Relaxed crystal structures

Ni2Si3P (Pn-3m), relaxed in r2SCAN:
{"group": "Pn-3m", "origin": 2, "cell": {"a": 5.418}, "sites": [["Ni", "4b", 0, 0, 0], ["P", "2a", 0.25, 0.25, 0.25], ["Si", "6d", 0.25, 0.75, 0.75]]}

Ni4BeSi7 (P-43m), relaxed in r2SCAN:
{"group": "P-43m", "cell": {"a": 5.322}, "sites": [["Ni", "4e", 0.251, 0.251, 0.251], ["Be", "1a", 0, 0, 0], ["Si", "1b", 0.5, 0.5, 0.5], ["Si", "3c", 0, 0.5, 0.5], ["Si", "3d", 0.5, 0, 0]]}

Ni16O31F (P3m1), relaxed in r2SCAN:
{"group": "P3m1", "cell": {"a": 11.132, "c": 4.595}, "sites": [["Ni", "3d", 0.9145, 0.0855, 0.002], ["Ni", "3d", 0.1668, 0.8332, 0], ["Ni", "3d", 0.4166, 0.5834, -0.0035], ["Ni", "1c", "2/3", "1/3", -0.0078], ["Ni", "6e", 0.9165, 0.3339, -0.0055], ["F", "1a", 0, 0, 0.2375], ["O", "3d", 0.2504, 0.7496, 0.2011], ["O", "3d", 0.5002, 0.4998, 0.1989], ["O", "3d", 0.7495, 0.2505, 0.1975], ["O", "6e", 0.2529, 0.0007, 0.2037], ["O", "3d", 0.0826, 0.9174, 0.8044], ["O", "1b", "1/3", "2/3", 0.7929], ["O", "3d", 0.5833, 0.4167, 0.7883], ["O", "3d", 0.8326, 0.1674, 0.7894], ["O", "6e", 0.5835, 0.6672, 0.793]]}

Ni4Si7C (P-43m), relaxed in r2SCAN:
{"group": "P-43m", "cell": {"a": 5.306}, "sites": [["Ni", "4e", 0.2468, 0.2468, 0.2468], ["C", "1a", 0, 0, 0], ["Si", "1b", 0.5, 0.5, 0.5], ["Si", "3c", 0, 0.5, 0.5], ["Si", "3d", 0.5, 0, 0]]}
